Relaxed surfaces of TaSbRu (F-43m)

Miller indices refer to the conventional cell with roughly a = 6.1 Å. A slab's termination, or an adsorbate's site, needn't be the most stable one. Unless it was free, the lattice is the bulk crystal's, which may come from another functional.

A (110) slab (4 Ru, 4 Sb and 4 Ta atoms), relaxed in RPBE:
12
Lattice="4.3977 0 0 0 6.2193 0 0 0 21.4965" pbc="T T F"
Sb 0 3.266 7.208
Ta 0 0.015 7.625
Ru 2.199 1.499 7.592
Ta 2.199 3.047 9.559
Ru 0 4.667 9.626
Sb 2.199 6.164 9.722
Sb 0 3.055 11.774
Ru 2.199 1.557 11.87
Ta 0 6.156 11.938
Ta 2.199 3.124 13.871
Ru 0 4.609 13.905
Sb 2.199 0.156 14.288

A (110) slab with H added as an adsorbate (1 H, 8 Ru, 8 Sb and 8 Ta atoms), relaxed in RPBE with the first 12 atoms held:
25
Lattice="4.3977 6.2193 0 -4.3977 6.2193 0 0 0 21.4965" pbc="T T F"
Sb 0 3.266 5.958
Sb 0 9.485 5.958
Ru -2.199 7.719 6.342
Ru 2.199 7.719 6.342
Ta 0 0.015 6.375
Ta 0 6.234 6.375
Ta -2.199 9.266 8.309
Ta 2.199 9.266 8.309
Ru 0 4.667 8.376
Ru 0 10.886 8.376
Sb -2.199 6.164 8.472
Sb 2.199 6.164 8.472
Sb -0.002 3.074 10.526
Sb 0.013 9.276 10.524
Ru -2.2 7.778 10.6
Ru 2.206 7.77 10.623
Ta -0.014 6.18 10.683
Ta 0.007 12.375 10.685
Ta 2.224 3.148 12.62
Ta 2.204 9.316 12.642
Ru -0.041 4.564 12.729
Ru 0.045 10.823 12.664
Sb 2.195 6.343 13.031
Sb -2.147 6.395 12.984
H 0.665 3.251 13.779

A (110) slab with H added as an adsorbate (1 H, 8 Ru, 8 Sb and 8 Ta atoms, net moment 1 μB), relaxed in RPBE with the first 12 atoms held:
25
Lattice="4.3977 6.2193 0 -4.3977 6.2193 0 0 0 21.4965" pbc="T T F"
Sb 0 3.266 5.958
Sb 0 9.485 5.958
Ru -2.199 7.719 6.342
Ru 2.199 7.719 6.342
Ta 0 0.015 6.375
Ta 0 6.234 6.375
Ta -2.199 9.266 8.309
Ta 2.199 9.266 8.309
Ru 0 4.667 8.376
Ru 0 10.886 8.376
Sb -2.199 6.164 8.472
Sb 2.199 6.164 8.472
Sb -0.023 3.055 10.53
Sb 0.026 9.274 10.528
Ru 2.199 7.737 10.646
Ru -2.198 7.794 10.616
Ta -0.008 6.175 10.666
Ta 0.009 12.394 10.663
Ru -0.006 4.644 12.649
Ta -2.195 9.312 12.625
Ru 0.006 10.861 12.646
Ta -2.201 3.271 12.686
Sb 2.2 6.189 12.914
Sb -2.202 6.373 13.024
H 2.178 8.745 14.326
